Relaxed surfaces of ZnMn3O4 (Pmm2)

Miller indices refer to the conventional cell with roughly a = 3.3 Å, b = 6.6 Å, c = 4.7 Å. A slab's termination, or an adsorbate's site, needn't be the most stable one. Unless it was free, the lattice is the bulk crystal's, which may come from another functional.

A (010) slab (12 Mn, 16 O and 4 Zn atoms), relaxed in r2SCAN+U with the first 16 atoms held:
32
Lattice="5.7752 0 0 -2.0519 5.3983 0 0 0 25.8921" pbc="T T F"
Mn 0 0.005 10.443
O 1.935 0.662 10.443
Mn 1.862 2.704 10.443
O 3.796 3.362 10.443
Mn 2.894 0.013 12.126
O 4.823 0.659 12.145
Mn -1.02 2.712 12.126
O 0.91 3.358 12.145
Zn 0.001 0.009 13.747
O 1.85 0.726 13.747
Zn 1.863 2.708 13.747
O 3.711 3.425 13.747
O 4.831 0.67 15.348
O 0.917 3.369 15.348
Mn 2.887 0.003 15.367
Mn -1.027 2.703 15.367
O 1.796 0.759 7.157
O 3.657 3.459 7.157
Zn 2.043 2.58 7.383
Zn -1.87 5.279 7.383
Mn 2.884 0.008 8.714
O 4.81 0.684 8.739
Mn 4.745 2.707 8.714
O 0.896 3.383 8.739
Mn 5.773 0.001 17.076
O 1.924 0.667 17.061
Mn 1.859 2.7 17.076
O 3.786 3.366 17.061
Mn -0.885 2.626 18.584
Mn 0.977 5.325 18.584
O 4.78 0.698 18.692
O 0.867 3.397 18.692

A (100) slab (24 Mn, 32 O and 8 Zn atoms), relaxed in r2SCAN+U:
64
Lattice="6.6067 0 0 0 9.5082 0 0 0 27.4117" pbc="T T F"
O 3.334 1.326 7.114
O 6.569 1.238 7.283
Mn 1.636 2.101 7.281
Mn 4.975 2.262 7.255
Mn 3.28 9.402 8.599
O 1.633 3.666 8.694
O 5.027 3.712 8.706
Zn 6.573 9.352 8.672
O 1.608 8.397 8.826
O 4.961 8.375 8.841
Mn 3.319 4.69 9.009
Zn 0.044 4.584 9.186
O 3.327 1.238 10.344
O 0.013 1.139 10.424
Mn 1.644 2.307 10.4
Mn 5.009 2.327 10.423
Mn 1.626 7.223 10.38
Mn 4.975 7.203 10.412
O 0.008 5.912 10.508
O 3.297 5.987 10.469
Mn 3.317 0.012 11.988
O 1.61 3.609 12.006
O 5.009 3.616 12.009
Zn 0.009 9.506 12.023
Mn 3.308 4.774 12.13
O 1.62 8.369 12.111
O 5.012 8.362 12.11
Zn 0.008 4.764 12.152
O 0.014 1.137 13.668
O 3.319 1.229 13.652
Mn 1.641 2.394 13.661
Mn 4.999 2.396 13.686
O 0.007 5.891 13.743
Mn 1.629 7.15 13.725
O 3.308 5.983 13.759
Mn 4.987 7.148 13.751
Zn 0.012 0.01 15.259
Mn 3.319 0.02 15.282
O 1.616 3.608 15.302
O 5.008 3.615 15.301
Zn 0.011 4.752 15.388
Mn 3.311 4.766 15.423
O 1.619 8.37 15.403
O 5.017 8.363 15.406
O 0.013 1.158 16.904
O 3.331 1.233 16.943
Mn 1.652 2.449 16.999
Mn 5.001 2.469 17.032
O 0.008 5.893 16.988
Mn 1.619 7.081 16.989
Mn 4.983 7.061 17.012
O 3.301 5.992 17.068
Zn 6.584 9.338 18.226
Mn 3.308 9.444 18.403
O 1.667 3.621 18.571
O 5.02 3.643 18.586
Zn 0.055 4.598 18.739
O 4.995 8.42 18.718
O 1.601 8.466 18.705
Mn 3.348 4.648 18.813
O 0.059 5.992 20.129
Mn 4.991 6.856 20.131
Mn 1.653 7.016 20.157
O 3.293 6.08 20.297

A (010) slab (12 Mn, 16 O and 4 Zn atoms), relaxed in r2SCAN+U with the first 16 atoms held:
32
Lattice="5.7752 0 0 -2.0519 5.3983 0 0 0 25.8103" pbc="T T F"
O 4.826 0.663 10.362
Mn 4.744 2.696 10.381
O 0.912 3.362 10.362
Mn 0.83 5.395 10.381
Mn 0 0.005 12.064
O 1.935 0.662 12.064
Mn 1.862 2.704 12.064
O 3.796 3.362 12.064
Mn 2.894 0.013 13.747
Mn -1.02 2.712 13.747
O 4.823 0.659 13.766
O 0.91 3.358 13.766
Zn 0.001 0.009 15.367
O 1.85 0.726 15.367
Zn 1.863 2.708 15.367
O 3.711 3.425 15.367
O 4.777 0.689 7.192
O 0.863 3.388 7.192
Mn -0.901 2.613 7.288
Mn 0.961 5.312 7.288
Zn 5.77 0.005 8.722
O 1.84 0.724 8.74
Zn 1.856 2.704 8.722
O 3.702 3.423 8.74
Mn 2.894 0.025 17.021
O 4.828 0.691 16.973
Mn -1.019 2.724 17.021
O 0.914 3.39 16.973
Mn 1.985 2.616 18.522
Mn -1.928 5.315 18.522
O 1.887 0.704 18.638
O 3.749 3.403 18.638

A (122) slab (42 Mn, 56 O and 14 Zn atoms), relaxed in r2SCAN+U with the first 48 atoms held:
112
Lattice="9.3029 0 0 -0.0693 13.3103 0 0 0 24.3597" pbc="T T F"
Mn 2.308 1.543 10.5
Mn 6.926 1.582 10.54
O 1.12 3.205 10.541
O 5.771 3.281 10.467
Mn 2.274 4.89 10.52
Zn 6.925 4.892 10.519
O 5.793 6.508 10.52
Mn 2.24 8.237 10.54
Mn 6.925 8.198 10.5
O 1.085 9.936 10.467
O 5.736 9.86 10.541
Zn 2.239 11.547 10.519
Mn 6.891 11.546 10.52
O 1.107 13.163 10.52
O 1.063 6.553 10.566
O 5.68 13.208 10.566
O 8.079 4.91 12.13
O 3.393 11.565 12.13
O 3.484 1.482 12.183
O 8.058 1.527 12.229
Mn 4.616 3.173 12.163
Mn 9.234 3.212 12.203
O 3.428 4.834 12.205
Mn 4.582 6.52 12.183
Zn 9.234 6.521 12.182
O 8.101 8.137 12.183
O 3.372 8.183 12.229
Mn 9.233 9.828 12.163
Mn 4.548 9.867 12.203
O 8.045 11.49 12.205
Zn 4.548 13.176 12.182
Mn 9.199 13.175 12.183
Mn 2.274 1.494 13.847
Zn 6.925 1.496 13.845
O 5.793 3.112 13.847
Mn 6.925 4.802 13.827
O 1.085 6.54 13.794
Mn 6.891 8.149 13.847
Zn 2.239 8.151 13.845
O 1.107 9.767 13.847
Mn 2.238 11.458 13.827
O 5.702 13.195 13.794
O 1.063 3.157 13.893
Mn 2.24 4.841 13.866
O 5.736 6.464 13.868
O 5.68 9.812 13.893
Mn 6.857 11.497 13.866
O 1.05 13.119 13.868
O 1.253 0.014 7.227
O 1.197 3.256 7.222
O 1.171 6.579 7.237
O 5.869 6.669 7.227
O 5.814 9.911 7.222
O 5.788 13.234 7.237
Mn 6.778 1.619 7.316
O 5.811 3.299 7.25
Mn 2.15 4.933 7.308
Mn 6.783 4.979 7.348
Mn 2.092 8.274 7.316
O 1.125 9.954 7.25
Mn 2.097 11.634 7.348
Mn 6.766 11.588 7.308
Zn 2.085 1.651 7.489
Zn 6.702 8.306 7.489
O 3.508 1.658 8.816
Zn 4.644 3.277 8.808
Mn 9.263 3.26 8.826
O 3.487 4.874 8.842
Mn 4.605 6.57 8.81
Mn 9.246 6.593 8.847
O 8.125 8.313 8.816
Zn -0.043 9.932 8.808
Mn 4.577 9.915 8.826
O 8.104 11.529 8.842
Mn 4.56 13.248 8.847
Mn 9.221 13.225 8.81
O 8.108 1.576 8.855
O 8.071 4.921 8.9
O 3.421 8.231 8.855
O 3.385 11.576 8.9
O 3.433 1.468 15.546
O 8.1 1.482 15.453
Zn 9.202 3.111 15.507
O 8.126 4.761 15.51
Mn 9.238 6.472 15.531
O 3.414 8.137 15.453
O 8.05 8.123 15.546
Zn 4.516 9.767 15.507
O 3.44 11.416 15.51
Mn 4.552 13.127 15.531
Mn 4.617 3.126 15.564
O 3.389 4.77 15.568
Mn 4.579 6.448 15.579
Mn 9.234 9.781 15.564
O 8.005 11.426 15.568
Mn 9.196 13.103 15.579
Zn 1.938 4.737 16.868
Zn 6.555 11.393 16.868
Mn 2.064 1.473 17.037
Mn 6.781 4.734 17.047
Mn 6.681 8.129 17.037
Mn 2.095 11.389 17.047
Mn 6.843 1.414 17.052
O 1.052 3.126 17.099
O 1.183 6.407 17.13
Mn 2.157 8.069 17.052
O 5.669 9.781 17.099
O 5.8 13.063 17.13
O 5.849 3.064 17.165
O 5.814 6.41 17.158
O 1.163 9.719 17.165
O 1.128 13.065 17.158

A (021) slab (24 Mn, 32 O and 8 Zn atoms, net moment 0.5 μB), relaxed in r2SCAN+U with the first 20 atoms held:
64
Lattice="6.5578 0 0 0.0084 11.5782 0 0 0 25.1311" pbc="T T F"
O 1.644 4.79 10.574
O 4.923 4.79 10.574
O 3.281 7.711 10.617
O 6.56 7.711 10.617
Mn 0.004 1.887 12.591
Mn 3.283 1.887 12.591
Mn 1.654 4.799 12.617
Mn 4.933 4.799 12.617
Zn 0.008 7.677 12.59
Zn 3.287 7.677 12.59
Mn 1.642 10.553 12.566
Mn 4.921 10.553 12.566
O 1.648 6.762 13.226
O 4.927 6.762 13.226
O 0.015 9.539 13.247
O 3.294 9.539 13.247
O 1.644 0.886 13.287
O 4.923 0.886 13.287
O 3.281 3.807 13.33
O 6.56 3.807 13.33
Mn 1.702 0.936 7.157
Mn 4.985 0.946 7.15
Mn 0.009 9.703 7.301
Mn 3.237 9.756 7.26
Mn 4.899 6.768 7.418
Zn 0.042 3.904 7.54
Zn 3.299 3.868 7.538
O 1.658 2.884 7.727
O 4.954 2.88 7.71
O 3.354 5.682 7.835
O 6.48 5.71 7.842
O 4.891 8.734 7.784
O 1.642 8.869 7.844
O 0.041 0.07 7.892
O 3.336 0.095 7.915
Zn 3.3 -0.001 9.938
Mn 1.652 2.879 9.92
Mn 4.934 2.892 9.899
Mn 0.016 5.809 9.892
Mn 3.262 5.81 9.865
Mn 1.655 8.673 9.869
Mn 4.932 8.689 9.947
Zn 0.045 11.574 9.925
O 0.019 1.872 10.491
O 3.307 1.878 10.495
O 1.676 10.654 10.478
O 4.957 10.653 10.463
Zn 3.401 3.653 15.271
Zn 6.416 3.668 15.275
Mn 1.694 6.865 15.263
Mn 4.868 0.75 15.412
Mn 1.532 1.02 15.398
Mn 4.938 6.593 15.384
Mn 0.008 9.561 15.377
Mn 3.401 9.671 15.388
O 4.9 8.555 15.733
O 3.158 11.508 15.694
O 4.91 2.671 15.843
O 1.775 8.76 15.787
O 6.556 11.466 15.79
O 0.137 5.597 15.947
O 1.629 3 16.006
O 3.191 5.578 15.965
Mn 1.649 4.758 16.963

A (021) slab (24 Mn, 32 O and 8 Zn atoms, net moment 1.2 μB), relaxed in r2SCAN+U with the first 20 atoms held:
64
Lattice="6.5578 0 0 0.0084 11.5782 0 0 0 25.1311" pbc="T T F"
O 1.644 4.79 10.574
O 4.923 4.79 10.574
O 3.281 7.711 10.617
O 6.56 7.711 10.617
Mn 0.004 1.887 12.591
Mn 3.283 1.887 12.591
Mn 1.654 4.799 12.617
Mn 4.933 4.799 12.617
Zn 0.008 7.677 12.59
Zn 3.287 7.677 12.59
Mn 1.642 10.553 12.566
Mn 4.921 10.553 12.566
O 1.648 6.762 13.226
O 4.927 6.762 13.226
O 0.015 9.539 13.247
O 3.294 9.539 13.247
O 1.644 0.886 13.287
O 4.923 0.886 13.287
O 3.281 3.807 13.33
O 6.56 3.807 13.33
Mn 4.974 0.931 6.993
Mn 1.715 0.943 7.319
Mn 6.524 9.723 7.334
Mn 3.264 9.755 7.252
Mn 4.907 6.751 7.419
Zn 0.023 3.892 7.549
Zn 3.321 3.861 7.543
O 4.956 2.842 7.705
O 1.662 2.905 7.734
O 3.356 5.675 7.836
O 6.49 5.7 7.846
O 4.885 8.709 7.805
O 1.635 8.924 7.827
O 0.01 0.091 7.885
O 3.372 0.091 7.925
Zn 0.028 -0.001 9.926
Mn 1.653 2.885 9.934
Mn 4.934 2.888 9.895
Mn 0.016 5.808 9.898
Mn 3.262 5.809 9.868
Mn 1.655 8.674 9.858
Zn 3.318 11.576 9.948
Mn 4.93 8.685 9.964
O 0.02 1.873 10.488
O 3.307 1.879 10.492
O 4.96 10.65 10.461
O 1.674 10.658 10.469
Zn 3.403 3.653 15.274
Zn 6.417 3.667 15.278
Mn 1.696 6.862 15.265
Mn 4.864 0.745 15.415
Mn 1.537 1.024 15.403
Mn 4.94 6.59 15.39
Mn 6.561 9.569 15.386
Mn 3.4 9.663 15.396
O 4.895 8.544 15.74
O 3.154 11.5 15.695
O 4.91 2.669 15.84
O 1.778 8.754 15.792
O 6.555 11.482 15.79
O 0.138 5.594 15.949
O 1.631 3.003 16.008
O 3.195 5.573 15.968
Mn 1.651 4.759 16.968

A (100) slab (48 Mn, 64 O and 16 Zn atoms), relaxed in r2SCAN+U:
128
Lattice="6.6067 0 0 0 19.0164 0 0 0 27.4047" pbc="T T F"
O 1.628 3.618 7.132
O 5.013 3.618 7.124
O 1.59 8.522 7.131
O 4.976 8.486 7.113
Mn 3.316 4.474 7.182
Mn 3.287 9.366 7.193
Zn 0.015 4.434 7.432
Zn 6.574 9.319 7.445
Mn 1.67 2.186 8.604
Mn 5.02 2.205 8.638
O 3.301 5.973 8.621
Mn 1.642 7.102 8.604
Mn 4.973 7.091 8.641
O 3.297 10.852 8.647
O 0.007 5.912 8.738
O 6.563 10.79 8.745
O 0.033 1.106 8.925
O 3.333 1.188 8.889
O 3.331 15.547 8.904
O 6.598 15.461 8.938
Mn 4.932 11.905 9.047
Mn 1.646 16.488 9.018
Mn 4.993 16.573 9.016
Mn 1.623 11.824 9.079
O 1.61 3.586 10.333
O 5.01 3.588 10.329
Mn 3.302 4.688 10.266
O 1.588 8.406 10.28
O 4.991 8.402 10.275
Zn 0.031 -0.001 10.447
Mn 3.322 0.003 10.437
Zn 0.007 4.689 10.357
Mn 3.287 9.503 10.368
Zn 6.587 9.495 10.462
O 1.61 13.167 10.507
O 5.013 13.177 10.509
Zn 0.008 14.366 10.53
Mn 3.315 14.366 10.524
O 1.624 17.818 10.541
O 5.027 17.842 10.553
Mn 4.998 2.348 11.944
Mn 1.634 2.353 11.926
O 3.308 5.984 11.891
Mn 1.631 7.125 11.906
Mn 4.987 7.126 11.933
O 0.005 5.893 11.954
O 0.008 10.685 12.003
O 3.314 10.77 11.952
O 0.015 1.102 12.146
O 3.312 1.203 12.145
Mn 1.638 11.932 12.175
Mn 4.987 11.933 12.188
O 0.015 15.394 12.211
O 3.317 15.487 12.224
Mn 1.637 16.668 12.207
Mn 4.996 16.665 12.22
Mn 3.308 4.765 13.531
O 1.606 8.367 13.544
O 5.002 8.377 13.539
O 1.613 3.607 13.604
O 5.01 3.604 13.594
Zn 0.007 4.754 13.569
Mn 3.298 9.531 13.63
Zn 0.022 0.008 13.748
Zn 0.003 9.516 13.657
Mn 3.334 0.023 13.774
O 1.622 13.112 13.811
O 5.019 13.115 13.801
Zn 0.018 14.262 13.836
Mn 3.323 14.273 13.873
O 1.63 17.885 13.866
O 5.026 17.875 13.86
Mn 1.645 2.425 15.217
Mn 4.994 2.424 15.23
O 0.01 5.886 15.194
O 3.315 5.979 15.18
Mn 1.636 7.157 15.184
Mn 4.995 7.159 15.198
O 0.01 10.611 15.259
O 3.32 10.711 15.259
O 0.017 1.176 15.402
O 3.318 1.261 15.453
Mn 1.634 11.856 15.461
Mn 4.998 11.861 15.479
O 0.02 15.401 15.45
O 3.324 15.492 15.514
Mn 1.645 16.634 15.472
Mn 5 16.633 15.499
O 1.619 3.668 16.896
O 5.021 3.659 16.898
Zn 0.017 4.858 16.874
Mn 3.317 4.857 16.881
O 1.605 8.334 16.852
O 5.007 8.31 16.864
Zn 0.044 19.003 16.943
Mn 3.31 9.511 16.968
Zn 6.601 9.507 16.957
Zn 0.019 14.197 17.047
Mn 3.345 19.011 17.037
O 1.622 13.096 17.076
O 5.022 13.095 17.072
Mn 3.33 14.196 17.139
O 1.641 17.91 17.13
O 5.044 17.914 17.125
Mn 5.008 2.316 18.326
Mn 1.7 2.397 18.358
Mn 4.985 6.98 18.387
Mn 1.639 7.065 18.389
O 0.033 5.953 18.467
O 3.3 6.039 18.501
O 6.598 10.614 18.479
O 3.298 10.696 18.516
O 0.068 1.282 18.66
O 0.018 15.42 18.666
O 3.335 1.344 18.758
Mn 1.612 11.713 18.766
Mn 4.962 11.695 18.801
O 3.331 15.481 18.784
Mn 1.659 16.599 18.764
Mn 4.99 16.61 18.8
Zn 0.01 13.942 19.973
Zn 0.058 18.827 19.96
Mn 3.316 13.982 20.223
Mn 3.344 18.875 20.212
O 1.619 13.126 20.281
O 5.004 13.127 20.273
O 1.655 17.994 20.292
O 5.042 18.03 20.274
